Relaxed structures from a DFT study of an O vacancy near the interface of amorphous ZrO2 on amorphous Al2O3

They can include metastable forms and reference structures, such as a clean host or a free molecule. Learned potentials proposed many of the starting structures, and made any amorphous part.

A periodic cell (Al52O157Zr40, charge +2), relaxed in r2SCAN:
249
Lattice="11 0 0 0 11 0 0 0 23.5601" pbc="T T T"
Zr 0.102 6.362 0.152
Zr 1.227 9.283 0.336
O 3.814 5.204 0.446
Zr 4.548 2.382 0.499
O 7.266 7.136 0.549
O 2.444 10.984 0.538
O 9.577 2.814 0.6
Zr 7.92 1.79 0.659
Zr 4.649 9.848 0.754
O 10.324 8.422 1.121
Zr 8.216 8.705 1.113
O 1.807 7.348 1.172
O 4.521 7.619 1.287
O 7.487 4.805 1.519
O 6.6 9.91 1.501
O 0.997 1.681 1.636
O 9.012 0.38 1.815
Zr 5.426 5.696 1.911
O 4.128 1.297 2.094
O 5.025 3.692 2.119
O 10.117 6.072 2.075
O 6.764 1.562 2.491
O 1.31 9.45 2.486
O 3.805 9.836 2.55
Zr 10.287 1.694 2.676
Zr 2.313 0.398 2.761
Zr 3.105 7.936 3.031
Zr 10.868 7.811 3.076
Zr 8.514 5.223 3.184
O 8.544 9.012 3.152
O 6.867 6.602 3.309
O 4.056 6.127 3.384
Zr 7.38 10.818 3.353
O 9.461 3.327 3.599
Zr 5.043 2.364 3.685
O 1.514 6.748 3.732
O 0.528 0.665 3.936
O 3.129 1.512 4.339
O 7.066 4.025 4.344
O 8.977 0.691 4.441
O 9.436 6.887 4.407
O 6.225 9.612 4.472
O 4.389 3.971 4.738
Zr 7.493 7.906 4.838
Zr 2.766 5.349 4.923
O 3.551 8.451 4.949
O 0.167 8.858 4.894
O 6.409 1.54 5.141
Zr 8.267 2.564 5.233
Zr 10.565 10.659 5.482
O 1.854 3.605 5.649
O 8.894 9.132 5.899
Zr 5.818 4.75 6.031
O 7.318 6.143 5.963
O 4.334 0.399 6.241
O 1.316 6.134 6.243
Zr 4.754 9.425 6.18
Zr 10.497 7.315 6.268
Zr 2.666 1.664 6.445
O 10.062 2.391 6.36
O 9.899 5.317 6.414
O 3.925 5.949 6.481
O 1.358 0.091 6.602
O 6.509 8.47 6.668
O 7.426 3.476 6.871
Zr 0.495 4.201 7.09
O 4.606 3.159 7.188
O 7.881 0.862 7.401
Zr 5.83 1.44 7.379
O 0.905 8.256 7.524
Zr 7.866 9.724 7.632
O 10.014 10.61 7.566
Zr 8.274 5.324 7.764
Zr 2.572 6.985 7.872
O 9.182 7.371 7.91
O 3.644 8.829 7.947
O 1.383 2.508 7.966
O 6.2 5.27 8.09
O 5.862 10.471 8.056
Zr 9.597 1.718 8.254
O 9.815 3.866 8.523
Zr 0.776 10.02 8.51
O 3.566 1.029 8.576
O 1.345 5.421 8.573
Zr 4.876 4.13 9.068
O 5.985 2.333 9.256
O 3.957 6.038 9.427
O 0.032 0.852 9.552
O 8.361 9.444 9.558
Zr 4.245 10.098 9.554
Zr 2.085 1.853 9.84
O 8.432 5.672 9.758
O 3.038 3.697 9.882
Zr 9.429 7.524 10.028
O 10.987 8.889 10.037
O 2.155 10.472 9.954
O 8.871 2.151 10.114
O 2.124 7.452 10.084
O 5.744 8.542 10.118
Zr 1.934 5.401 10.538
O 0.677 3.726 10.677
Zr 9.511 4.066 10.673
O 5.692 10.989 10.731
Zr 4.497 7.231 11.027
O 5.52 4.057 11.093
O 10.633 6.139 11.118
Zr 5.605 1.918 11.231
Zr 7.177 9.674 11.232
O 3.653 1.593 11.381
O 3.628 9.041 11.404
Zr 10.098 0.852 11.509
Zr 1.509 8.983 11.579
O 8.404 7.95 11.668
O 1.213 1.461 11.809
O 8.101 0.405 11.974
O 8.184 4.448 12.199
O 3.168 6.03 12.159
O 6.147 6.582 12.194
O 10.085 2.724 12.302
Al 6.468 4.842 12.314
O 10.902 10.12 12.32
Al 0.8 3.184 12.404
Al 2.704 1.244 12.898
Al 10.731 6.319 12.92
O 6.431 2.179 13.038
O 1.093 7.494 13.024
O 0.64 4.814 13.194
Al 7.496 7.383 13.163
O 6.858 9.132 13.191
O 2.096 10.473 13.364
O 2.201 2.938 13.519
Al 8.065 1.375 13.586
O 9.058 6.341 13.697
O 4.223 0.67 13.795
Al 2.73 6.628 13.811
O 9.772 0.746 13.864
O 6.58 4.667 14.078
O 3.53 8.213 14.149
Al 0.297 10.684 14.07
Al 8.361 4.567 14.182
Al 3.555 10.027 14.415
Al 5.572 1.54 14.478
O 8.612 2.838 14.519
O 4.352 5.884 14.645
O 6.988 0.481 14.765
Al 1.515 4.088 14.84
O 6.751 7.33 14.924
Al 6.826 9.711 14.876
O 0.838 1.203 15.049
Al 10.199 2.124 15.111
O 1.923 5.833 15.235
Al 4.885 7.552 15.188
Al 5.366 4.644 15.338
O 10.81 9.64 15.403
O 10.816 3.83 15.471
O 5.154 9.507 15.458
O 5.173 2.848 15.597
O 8.219 9.17 15.819
O 3.031 10.784 15.934
O 8.407 5.211 15.99
Al 8.2 7.295 16.091
Al 2.163 1.318 16.214
O 2.365 3.174 16.151
O 9.981 7.059 16.365
O 9.633 1.201 16.514
Al 10.222 5.167 16.612
Al 9.316 10.398 16.553
Al 0.051 8.432 16.673
O 4.325 7.355 16.854
Al 2.226 6.223 16.985
O 5.855 4.902 17.079
Al 4.333 10.277 17.154
Al 5.482 2.394 17.341
O 1.615 7.891 17.326
O 5.272 0.721 17.403
Al 7.642 4.639 17.545
O 0.7 5.455 17.529
O 7.221 2.833 17.556
O 7.38 7.16 17.697
Al 8.489 1.637 17.754
O 10.328 9.641 17.821
O 8.011 10.952 17.812
O 2.469 1.514 17.915
Al 2.504 3.357 17.937
Al 5.628 7.612 17.987
O 9.558 4.325 18.109
O 3.174 5.16 18.054
O 5.537 9.334 18.2
O 2.969 10.036 18.377
O 4.361 3.139 18.571
Al 4.876 4.972 18.616
Al 2.132 8.617 18.862
Al 6.888 10.204 18.901
O 1.151 3.483 19.111
Al 0.143 4.98 19.212
O 9.093 2.009 19.336
O 7.627 5.091 19.303
O 5.331 6.566 19.345
Al 2.658 0.464 19.419
Al 10.688 10.313 19.414
Al 8.023 6.951 19.476
O 0.832 0.582 19.7
O 9.745 6.809 19.67
Al 8.817 3.786 19.816
O 7.643 8.841 19.75
O 0.692 8.936 19.865
O 1.143 6.187 20.108
O 3.081 7.868 20.115
O 6.686 0.361 20.294
Al 0.941 2.254 20.374
O 5.345 4.397 20.395
O 2.707 1.923 20.476
Al 3.954 3.137 20.483
Al 0.034 7.475 20.602
O 9.463 10.74 20.589
Al 8.248 1.205 20.722
O 10.294 4.118 20.746
O 3.796 10.563 20.745
Al 2.723 6.241 20.909
O 7.856 2.969 21.13
Al 5.768 6.05 21.109
O 2.984 4.454 21.225
O 7.293 6.965 21.201
Al 4.011 8.807 21.33
Al 5.252 0.328 21.456
O 5.068 2.18 21.474
Al 7.262 8.695 21.474
Al 6.319 3.463 21.74
O 4.38 6.897 21.871
O 5.667 9.349 21.925
O 0.382 2.22 22.093
O 0.081 7.909 22.329
Al 9.586 10.551 22.319
O 8.372 0.831 22.516
O 6.403 5.064 22.512
Al 10.362 3.693 22.621
O 2.033 6.274 22.566
O 8.476 9.218 22.675
Al 2.464 4.457 22.975
O 9.425 5.319 22.965
O 3.165 8.804 22.985
O 0.115 10.816 23.113
O 5.129 0.484 23.271
O 2.718 2.672 23.332
Al 1.335 1.378 23.425
O 6.433 2.819 23.45
O 0.748 4.434 23.499
Al 7.775 5.578 23.459
Al 3.399 6.957 23.53

A periodic cell (Al52O157Zr40, charge +2), relaxed in r2SCAN:
249
Lattice="11 0 0 0 11 0 0 0 23.5601" pbc="T T T"
Al 1.178 1.639 0.081
Zr 0.073 6.471 0.145
O 9.589 2.959 0.346
Zr 1.132 9.43 0.33
Zr 4.579 2.29 0.449
O 3.763 5.357 0.484
O 2.267 0.21 0.641
O 7.194 7.212 0.555
Zr 8.121 1.838 0.782
Zr 4.648 9.867 0.858
O 10.295 8.426 1.089
Zr 8.217 8.827 1.075
O 1.788 7.494 1.187
O 4.474 7.704 1.28
O 7.498 4.87 1.492
O 8.622 10.959 1.495
O 6.424 9.723 1.675
Zr 5.427 5.743 1.78
O 0.959 1.988 2.006
O 5.013 3.708 2.036
O 4.341 1.16 2.076
O 10.079 6.104 2.095
O 1.132 9.619 2.5
O 3.673 9.831 2.616
Zr 2.314 0.403 2.737
O 7.02 1.675 2.755
Zr 3.033 7.921 2.987
Zr 10.751 7.885 3.076
Zr 8.453 5.284 3.188
O 8.619 8.91 3.165
O 4.028 6.151 3.302
O 6.815 6.598 3.322
Zr 7.464 10.759 3.277
Zr 5.124 2.463 3.639
O 9.433 3.441 3.712
O 1.453 6.785 3.722
Zr 0.251 2.635 3.799
O 3.196 1.629 4.209
O 6.897 3.948 4.297
O 0.861 0.818 4.444
O 9.432 6.87 4.434
O 8.956 0.568 4.504
O 6.272 9.61 4.52
O 4.272 3.997 4.746
Zr 2.807 5.463 4.841
Zr 7.496 7.87 4.844
O 0.154 8.861 4.921
O 1.394 3.766 5.02
O 3.532 8.319 4.964
Zr 8.122 2.459 5.142
O 6.223 1.61 5.306
Zr 10.454 10.607 5.573
O 7.377 6.047 5.89
O 8.884 9.083 5.936
Zr 5.776 4.728 6.032
Zr 2.465 1.329 6.144
Zr 4.764 9.313 6.144
O 4.156 0.27 6.236
O 10.149 2.243 6.184
O 1.401 6.109 6.268
Zr 10.55 7.291 6.262
O 9.991 5.298 6.379
O 3.974 5.942 6.476
O 6.5 8.344 6.675
O 7.638 3.461 6.831
O 1.313 10.84 6.752
Zr 0.559 4.212 7.089
O 4.744 3.23 7.216
O 7.792 0.83 7.394
Zr 5.701 1.388 7.421
O 1.69 2.534 7.646
O 0.9 8.198 7.581
Zr 7.809 9.679 7.632
O 9.924 10.599 7.607
Zr 8.331 5.285 7.677
Zr 2.607 6.974 7.886
O 9.221 7.313 7.891
O 3.684 8.756 7.946
O 5.822 10.374 7.991
O 6.269 5.277 8.053
Zr 9.504 1.725 8.166
O 9.973 3.803 8.443
O 1.385 5.374 8.571
Zr 0.699 9.965 8.585
O 3.774 0.97 8.702
Zr 4.967 4.156 9.077
O 6.07 2.347 9.253
O 0.09 0.949 9.427
O 4 6.032 9.456
O 8.357 9.382 9.534
Zr 4.264 10.039 9.546
O 8.483 5.582 9.7
Zr 2.195 1.831 9.761
O 3.091 3.669 9.828
O 2.156 10.437 9.913
Zr 9.424 7.456 10.016
O 8.892 2.154 10.052
O 2.116 7.423 10.088
O 5.777 8.507 10.139
O 10.953 8.849 10.12
Zr 1.985 5.38 10.537
Zr 9.559 4.042 10.648
O 0.726 3.724 10.655
O 5.737 10.959 10.706
O 5.55 4.044 11.104
O 10.641 6.102 11.111
Zr 4.542 7.211 11.064
Zr 5.636 1.891 11.199
Zr 7.22 9.659 11.231
O 3.678 1.59 11.365
O 3.64 9.017 11.407
Zr 10.162 0.845 11.453
Zr 1.53 8.955 11.609
O 1.266 1.453 11.736
O 8.409 7.904 11.652
O 8.165 0.397 11.935
O 8.24 4.436 12.18
O 3.185 6.012 12.172
O 6.181 6.555 12.206
O 10.127 2.695 12.256
Al 6.522 4.811 12.311
O 10.942 10.142 12.318
Al 0.844 3.163 12.374
Al 2.736 1.232 12.874
Al 10.752 6.29 12.91
O 6.472 2.172 13.002
O 1.104 7.476 13.023
O 0.665 4.787 13.184
Al 7.524 7.368 13.172
O 6.904 9.126 13.189
O 2.119 10.481 13.366
O 2.214 2.906 13.516
Al 8.11 1.375 13.553
O 9.09 6.329 13.693
O 4.265 0.665 13.767
Al 2.765 6.619 13.826
O 9.806 0.755 13.855
O 6.621 4.663 14.073
O 3.547 8.218 14.145
Al 0.315 10.701 14.083
Al 8.401 4.574 14.189
Al 3.585 10.037 14.412
Al 5.607 1.549 14.456
O 8.648 2.843 14.49
O 4.383 5.898 14.64
O 7.023 0.488 14.736
Al 1.528 4.083 14.839
O 6.775 7.332 14.925
Al 6.852 9.723 14.869
O 0.849 1.213 15.073
Al 10.217 2.131 15.118
O 1.946 5.829 15.238
Al 4.908 7.567 15.195
Al 5.395 4.654 15.326
O 5.177 9.512 15.444
O 10.823 9.648 15.406
O 10.829 3.844 15.475
O 5.195 2.861 15.569
O 8.233 9.186 15.826
O 3.057 10.811 15.92
O 8.428 5.225 15.985
Al 8.208 7.32 16.111
Al 2.186 1.339 16.221
O 2.385 3.193 16.161
O 9.988 7.08 16.386
O 9.63 1.218 16.516
Al 10.241 5.188 16.62
Al 9.322 10.418 16.567
Al 0.059 8.457 16.692
O 4.33 7.368 16.855
Al 2.25 6.237 16.993
O 5.862 4.914 17.069
Al 4.344 10.307 17.151
Al 5.494 2.425 17.327
O 1.625 7.905 17.329
O 5.283 0.752 17.364
O 7.236 2.852 17.529
Al 7.65 4.654 17.523
O 0.723 5.465 17.537
O 7.366 7.189 17.695
Al 8.489 1.651 17.761
O 10.347 9.685 17.833
O 8.016 10.964 17.824
O 2.487 1.539 17.923
Al 2.525 3.379 17.96
Al 5.619 7.641 18.006
O 9.572 4.357 18.109
O 3.195 5.177 18.074
O 5.538 9.366 18.194
O 2.973 10.063 18.36
O 4.401 3.164 18.589
Al 4.908 4.989 18.633
Al 2.136 8.649 18.859
Al 6.891 10.223 18.915
O 1.174 3.508 19.151
Al 0.155 4.997 19.22
O 9.084 2.05 19.337
O 7.614 5.12 19.266
Al 2.688 0.488 19.423
O 5.332 6.59 19.366
Al 10.695 10.364 19.44
Al 7.999 6.961 19.481
O 0.867 0.611 19.737
O 9.719 6.886 19.687
Al 8.8 3.827 19.797
O 7.608 8.838 19.758
O 0.7 8.978 19.854
O 1.122 6.228 20.124
O 3.077 7.904 20.12
O 6.668 0.419 20.271
Al 1.017 2.268 20.416
O 5.359 4.425 20.442
O 2.771 1.96 20.467
Al 3.983 3.195 20.534
Al 0.02 7.538 20.607
O 9.46 10.796 20.605
Al 8.228 1.27 20.734
O 10.258 4.214 20.726
O 3.801 10.602 20.716
Al 2.699 6.289 20.927
O 7.824 3.039 21.097
Al 5.721 6.07 21.162
O 7.277 6.938 21.236
O 2.99 4.506 21.286
Al 3.985 8.865 21.344
Al 5.264 0.326 21.449
Al 7.239 8.681 21.475
O 5.047 2.23 21.597
Al 6.349 3.467 21.857
O 4.35 6.968 21.903
O 5.661 9.368 21.871
O 0.452 2.348 22.108
O 0.103 8.047 22.325
Al 9.505 10.643 22.354
O 8.313 0.919 22.506
Al 10.366 3.829 22.542
O 6.328 5.078 22.622
O 1.995 6.367 22.575
O 8.456 9.241 22.63
O 9.426 5.51 22.911
Al 2.458 4.543 23.038
O 3.112 8.945 22.999
O 5.076 0.415 23.238
O 10.99 10.97 23.22
Al 7.77 5.695 23.432
O 6.513 2.725 23.537
O 2.693 2.789 23.504
O 0.728 4.541 23.515
Al 3.334 7.088 23.534

A periodic cell (Al52O157Zr40, charge +1, net moment 1 μB), relaxed in r2SCAN:
249
Lattice="11 0 0 0 11 0 0 0 23.5601" pbc="T T T"
O 0.736 4.475 0.01
Al 3.36 7.028 0.011
Zr 0.031 6.403 0.213
Zr 1.15 9.319 0.349
Zr 4.613 2.228 0.415
O 2.409 0.003 0.549
O 3.771 5.294 0.502
O 7.199 7.216 0.51
O 9.675 2.843 0.699
Zr 8.029 1.7 0.802
Zr 8.136 8.866 1.04
Zr 4.559 9.885 0.957
O 10.225 8.434 1.055
O 1.705 7.402 1.27
O 4.418 7.671 1.37
O 8.685 10.919 1.486
O 0.995 1.708 1.622
O 7.391 4.91 1.598
O 6.393 9.784 1.712
Zr 5.324 5.704 1.899
O 4.294 1.06 1.999
O 4.961 3.633 2.049
O 9.979 6.164 2.138
O 1.039 9.609 2.485
O 6.854 1.521 2.62
Zr 2.253 0.446 2.716
Zr 10.336 2.146 2.696
O 3.553 9.788 2.701
Zr 2.879 7.911 3.132
Zr 10.604 8.002 3.08
O 8.512 8.889 3.126
Zr 8.398 5.35 3.29
O 3.807 6.077 3.321
O 6.646 6.638 3.405
Zr 7.422 10.715 3.447
Zr 5.152 2.37 3.615
O 9.473 3.616 3.769
O 9.127 0.898 4.045
O 1.208 6.941 3.964
O 3.26 1.604 4.12
O 0.788 0.938 4.241
O 6.916 3.926 4.268
O 6.008 9.562 4.413
O 9.34 6.976 4.501
O 4.389 3.944 4.756
Zr 7.41 7.913 4.848
Zr 2.845 5.269 4.952
O 10.861 9 4.985
O 3.409 8.349 5.071
O 6.401 1.461 5.236
Zr 8.19 2.541 5.154
O 1.728 3.592 5.508
O 8.379 9.886 5.545
Zr 10.365 10.881 5.498
O 7.432 6.04 5.826
Zr 2.265 1.53 5.926
Zr 5.842 4.737 6.041
Zr 10.834 7.217 6.114
Zr 4.693 9.464 6.094
O 4.024 0.433 6.288
O 9.965 1.995 6.291
O 10.139 5.249 6.356
O 1.544 6.048 6.352
O 4.065 5.914 6.478
O 6.473 8.385 6.625
O 1.212 10.956 6.638
O 7.635 3.528 6.806
O 4.791 3.292 7.243
Zr 0.675 4.188 7.228
Zr 5.651 1.433 7.486
O 1.03 8.198 7.525
Zr 7.767 9.761 7.545
Zr 8.438 5.346 7.593
O 9.879 10.518 7.565
O 7.715 0.87 7.651
O 9.302 7.427 7.65
O 1.626 2.409 7.833
Zr 2.736 7 7.905
O 5.769 10.381 7.913
O 3.71 8.794 7.956
O 6.362 5.339 8.052
Zr 9.48 1.669 8.273
O 9.963 3.768 8.444
Zr 0.717 9.999 8.447
O 1.435 5.447 8.644
O 3.955 1.046 8.878
Zr 5.047 4.239 9.087
O 6.137 2.446 9.262
O 0.006 0.849 9.494
O 4.069 6.087 9.464
O 8.351 9.354 9.477
Zr 4.293 10.085 9.547
O 8.599 5.67 9.603
Zr 2.232 1.842 9.794
O 2.177 10.49 9.815
O 3.154 3.698 9.852
Zr 9.465 7.538 9.916
O 0.03 8.843 10.027
O 8.897 2.214 10.157
O 2.235 7.452 10.164
O 5.779 8.54 10.153
O 0.766 3.715 10.645
Zr 9.588 4.093 10.639
Zr 2.029 5.382 10.586
O 5.816 10.994 10.679
O 5.565 4.079 11.124
O 10.684 6.133 11.085
Zr 4.517 7.29 11.091
Zr 5.626 1.923 11.167
Zr 7.27 9.664 11.198
O 3.695 1.606 11.444
O 3.652 9.123 11.431
Zr 10.17 0.889 11.481
O 8.477 7.912 11.608
Zr 1.542 8.996 11.563
O 1.28 1.461 11.76
O 8.201 0.38 11.948
O 8.245 4.491 12.155
O 3.243 6.003 12.199
O 6.199 6.601 12.205
O 10.161 2.756 12.299
Al 6.526 4.863 12.311
O 10.943 10.139 12.295
Al 0.872 3.186 12.378
Al 2.736 1.235 12.918
Al 10.783 6.326 12.873
O 6.47 2.137 12.986
O 1.143 7.507 13.006
Al 7.576 7.387 13.134
O 0.732 4.835 13.153
O 6.961 9.131 13.172
O 2.119 10.476 13.379
O 2.226 2.921 13.534
Al 8.107 1.361 13.55
O 9.125 6.344 13.685
O 4.245 0.66 13.832
Al 2.769 6.621 13.825
O 9.82 0.758 13.854
O 6.636 4.66 14.065
O 3.574 8.207 14.14
Al 0.326 10.686 14.063
Al 8.419 4.574 14.165
Al 3.584 10.022 14.427
Al 5.618 1.535 14.451
O 8.647 2.838 14.481
O 7.034 0.475 14.741
O 4.398 5.885 14.658
Al 1.554 4.086 14.842
O 6.798 7.338 14.907
Al 6.869 9.704 14.857
O 0.868 1.201 15.061
Al 10.231 2.13 15.093
O 1.96 5.832 15.246
Al 4.932 7.555 15.191
Al 5.414 4.639 15.324
O 10.842 3.849 15.443
O 5.195 9.501 15.442
O 10.834 9.637 15.392
O 5.215 2.848 15.568
O 8.249 9.178 15.828
O 8.441 5.212 15.974
O 3.039 10.754 15.952
Al 8.222 7.308 16.093
Al 2.19 1.308 16.228
O 2.389 3.169 16.166
O 10.001 7.071 16.376
O 9.656 1.216 16.501
Al 9.344 10.412 16.55
Al 10.25 5.177 16.609
Al 0.078 8.443 16.675
O 4.349 7.37 16.854
Al 2.256 6.225 17
O 5.873 4.889 17.073
Al 4.35 10.278 17.168
Al 5.503 2.404 17.325
O 1.637 7.896 17.339
O 5.277 0.733 17.362
O 7.248 2.829 17.531
Al 7.663 4.631 17.518
O 0.722 5.465 17.535
O 7.383 7.152 17.68
Al 8.521 1.647 17.752
O 10.368 9.667 17.815
O 8.04 10.962 17.809
O 2.481 1.513 17.932
Al 2.527 3.357 17.958
Al 5.638 7.618 18.005
O 9.579 4.332 18.098
O 3.202 5.154 18.061
O 5.566 9.347 18.205
O 2.986 10.039 18.399
O 4.396 3.135 18.585
Al 4.907 4.961 18.633
Al 2.139 8.623 18.883
Al 6.936 10.196 18.905
O 1.155 3.501 19.12
Al 0.145 5.003 19.222
O 9.127 2.032 19.329
O 7.627 5.087 19.263
Al 2.671 0.473 19.446
O 5.334 6.564 19.356
Al 10.7 10.327 19.425
Al 8.035 6.92 19.456
O 0.848 0.592 19.73
O 9.765 6.772 19.654
O 7.696 8.809 19.708
Al 8.82 3.805 19.809
O 0.684 8.933 19.872
O 1.155 6.19 20.134
O 3.074 7.875 20.145
O 6.703 0.38 20.274
Al 0.953 2.275 20.385
O 5.349 4.396 20.433
O 2.72 1.956 20.479
Al 3.969 3.16 20.544
Al 0.028 7.47 20.613
O 9.453 10.756 20.563
Al 8.259 1.246 20.714
O 10.28 4.148 20.768
O 3.759 10.59 20.769
Al 2.714 6.259 20.972
O 7.815 2.999 21.065
Al 5.749 6.047 21.149
O 7.299 6.926 21.177
O 2.987 4.475 21.295
Al 5.28 0.261 21.443
Al 7.267 8.661 21.417
Al 3.986 8.825 21.362
O 5.055 2.178 21.572
Al 6.347 3.445 21.824
O 5.676 9.326 21.75
O 4.361 6.907 21.911
O 0.411 2.278 22.107
O 0.038 7.899 22.336
Al 9.562 10.607 22.308
O 8.477 0.973 22.486
O 6.369 5.056 22.576
O 2.001 6.315 22.624
O 8.434 9.275 22.59
Al 10.369 3.725 22.656
Al 2.46 4.484 23.048
O 9.381 5.311 23.032
O 3.128 8.831 23.019
O 0.122 10.845 23.057
O 5.173 0.349 23.24
Al 1.338 1.409 23.425
O 2.749 2.694 23.38
O 6.521 2.742 23.51
Al 7.727 5.634 23.527

A periodic cell (Al52O157Zr40, charge +2), relaxed in HSE06:
249
Lattice="11 0 0 0 11 0 0 0 23.5601" pbc="T T T"
O 0.732 4.455 0.058
Zr 0.086 6.496 0.165
Zr 1.148 9.466 0.332
Zr 4.629 2.246 0.431
O 2.32 0.16 0.523
O 9.602 3.018 0.483
O 3.805 5.349 0.5
O 7.022 7.165 0.545
Zr 8.05 1.722 0.794
Zr 4.472 9.985 0.974
Zr 8.021 8.787 1.119
O 9.918 7.964 1.182
O 1.492 7.591 1.356
O 4.387 7.701 1.38
O 8.507 10.89 1.424
O 7.549 4.933 1.609
O 0.978 2.029 1.68
O 6.245 9.729 1.751
Zr 5.433 5.718 1.862
O 4.323 1.05 1.99
O 5.031 3.644 2.016
Zr 10.747 3.639 1.992
O 10.523 5.612 2.148
O 0.687 9.836 2.279
O 6.947 1.635 2.593
O 3.283 9.816 2.607
Zr 2.096 0.539 2.739
Zr 10.903 7.879 3.021
Zr 3.125 7.835 3.145
O 8.389 8.974 3.181
Zr 7.349 10.759 3.332
O 4.049 6.039 3.354
O 6.718 6.639 3.35
O 9.452 3.41 3.5
Zr 8.29 5.293 3.47
Zr 5.138 2.398 3.634
O 1.536 6.78 3.793
O 3.234 1.643 4.08
O 6.999 3.919 4.275
O 9.476 6.888 4.254
O 0.953 0.718 4.432
O 8.878 0.485 4.508
O 6.198 9.676 4.589
O 4.44 3.944 4.748
O 0.151 8.87 4.822
Zr 7.477 7.948 4.87
Zr 2.864 5.309 4.966
O 3.634 8.338 5.003
Zr 8.312 2.409 5.107
O 6.344 1.574 5.209
O 1.77 3.614 5.454
Zr 10.513 10.679 5.512
O 7.527 6.013 5.73
Zr 2.29 1.477 5.944
O 8.913 8.994 5.948
Zr 5.898 4.682 6.026
Zr 10.602 7.269 6.199
Zr 4.751 9.441 6.205
O 4.066 0.42 6.274
O 10.056 2.071 6.266
O 10.088 5.243 6.291
O 1.445 6.114 6.275
O 4.014 5.881 6.505
O 7.684 3.472 6.734
O 6.495 8.367 6.66
O 1.264 10.909 6.763
Zr 0.661 4.18 7.117
O 4.842 3.277 7.223
Zr 5.68 1.413 7.44
O 7.758 0.824 7.504
O 0.93 8.209 7.511
Zr 8.465 5.228 7.643
Zr 7.824 9.711 7.599
O 9.902 10.566 7.572
O 1.643 2.424 7.782
Zr 2.624 6.998 7.877
O 9.361 7.189 7.86
O 3.694 8.775 7.949
O 5.798 10.377 7.946
O 6.393 5.305 7.977
Zr 9.516 1.66 8.209
O 9.981 3.777 8.419
Zr 0.703 9.984 8.524
O 1.493 5.35 8.556
O 3.941 0.997 8.872
Zr 5.068 4.225 9.052
O 6.133 2.405 9.229
O 0.046 0.858 9.472
O 4.087 6.053 9.478
O 8.332 9.29 9.466
Zr 4.294 10.049 9.564
O 8.53 5.551 9.667
Zr 2.251 1.824 9.757
O 3.2 3.657 9.798
O 2.177 10.444 9.851
O 2.147 7.385 10.041
Zr 9.454 7.427 9.985
O 8.942 2.177 10.098
O 10.982 8.811 10.071
O 5.779 8.532 10.165
Zr 2.099 5.344 10.497
Zr 9.601 4.046 10.642
O 0.805 3.741 10.653
O 5.793 10.965 10.72
Zr 5.609 1.908 11.129
O 5.605 4.063 11.076
O 10.64 6.093 11.107
Zr 4.57 7.234 11.082
Zr 7.27 9.653 11.211
O 3.691 1.62 11.425
O 3.617 9.015 11.388
Zr 10.207 0.87 11.46
O 8.44 7.901 11.623
Zr 1.523 8.942 11.552
O 1.294 1.463 11.73
O 8.238 0.348 11.92
O 8.277 4.454 12.175
O 3.21 6.027 12.162
O 6.208 6.56 12.197
O 10.177 2.727 12.256
Al 6.561 4.819 12.289
O 10.984 10.141 12.293
Al 0.884 3.182 12.371
Al 2.74 1.233 12.9
O 6.486 2.128 12.93
Al 10.774 6.29 12.888
O 1.124 7.483 12.993
Al 7.559 7.37 13.145
O 0.694 4.799 13.203
O 6.933 9.118 13.164
O 2.129 10.491 13.394
Al 8.129 1.355 13.516
O 2.218 2.906 13.539
O 9.111 6.338 13.693
O 4.262 0.663 13.798
O 9.839 0.764 13.834
Al 2.761 6.63 13.811
O 6.633 4.644 14.051
Al 0.339 10.696 14.068
Al 8.419 4.566 14.158
O 3.559 8.219 14.153
Al 5.634 1.547 14.401
Al 3.59 10.043 14.433
O 8.657 2.832 14.46
O 4.394 5.89 14.634
O 7.037 0.477 14.704
Al 1.529 4.092 14.839
Al 6.859 9.709 14.843
O 6.786 7.34 14.908
O 0.856 1.208 15.088
Al 10.226 2.129 15.095
O 1.957 5.843 15.241
Al 4.916 7.558 15.187
Al 5.406 4.637 15.3
O 5.191 9.514 15.448
O 10.824 9.652 15.399
O 10.832 3.846 15.482
O 5.229 2.834 15.557
O 8.236 9.186 15.821
O 8.434 5.221 15.971
O 3.08 10.822 15.952
Al 8.214 7.32 16.086
Al 2.191 1.349 16.224
O 2.39 3.201 16.167
O 9.987 7.088 16.382
O 9.623 1.218 16.491
Al 9.333 10.418 16.543
Al 10.243 5.195 16.61
Al 0.062 8.461 16.683
O 4.339 7.355 16.849
Al 2.256 6.254 16.985
O 5.851 4.893 17.055
Al 4.361 10.318 17.171
Al 5.503 2.425 17.325
O 1.629 7.922 17.342
O 5.298 0.753 17.461
O 7.246 2.861 17.546
Al 7.64 4.672 17.506
O 0.713 5.511 17.545
Al 8.496 1.65 17.741
O 7.372 7.156 17.677
O 10.358 9.694 17.821
O 8.031 10.967 17.816
O 2.462 1.553 17.934
Al 2.516 3.395 17.957
Al 5.628 7.625 17.993
O 9.574 4.377 18.107
O 3.179 5.186 18.074
O 5.547 9.348 18.198
O 2.984 10.07 18.391
O 4.387 3.173 18.583
Al 4.889 4.985 18.613
Al 2.13 8.663 18.874
Al 6.897 10.226 18.895
O 1.152 3.551 19.138
Al 0.133 5.057 19.216
O 9.117 2.038 19.318
O 7.611 5.114 19.258
Al 2.673 0.506 19.428
O 5.321 6.575 19.353
Al 10.681 10.366 19.429
Al 8.021 6.956 19.456
O 0.847 0.619 19.735
O 9.746 6.851 19.685
O 7.657 8.835 19.713
Al 8.797 3.818 19.753
O 0.682 8.981 19.864
O 1.106 6.226 20.216
O 3.045 7.915 20.163
O 6.694 0.411 20.275
Al 0.983 2.291 20.36
O 5.355 4.41 20.439
O 2.734 1.99 20.469
Al 3.972 3.2 20.545
Al 0.007 7.555 20.633
O 9.446 10.764 20.604
Al 8.258 1.253 20.711
O 10.239 4.229 20.712
O 3.748 10.634 20.757
Al 2.698 6.302 20.976
O 7.855 3.02 21.076
Al 5.76 6.048 21.135
O 7.286 6.948 21.189
O 2.986 4.53 21.309
Al 3.972 8.895 21.342
Al 5.272 0.293 21.435
Al 7.241 8.684 21.419
O 5.052 2.215 21.587
O 5.657 9.365 21.722
Al 6.369 3.444 21.816
O 4.37 6.933 21.889
O 0.419 2.373 22.075
O 0.072 8.059 22.366
Al 9.483 10.587 22.353
O 8.402 0.963 22.501
Al 10.344 3.841 22.471
O 6.4 5.042 22.582
O 2.014 6.363 22.693
O 8.378 9.238 22.661
O 9.428 5.445 22.976
O 3.146 8.889 23.039
Al 2.511 4.531 23.063
O 0.011 10.932 23.12
O 5.121 0.372 23.228
O 2.773 2.768 23.401
Al 1.306 1.555 23.456
O 6.556 2.695 23.503
Al 7.755 5.671 23.514
Al 3.488 7.069 23.503
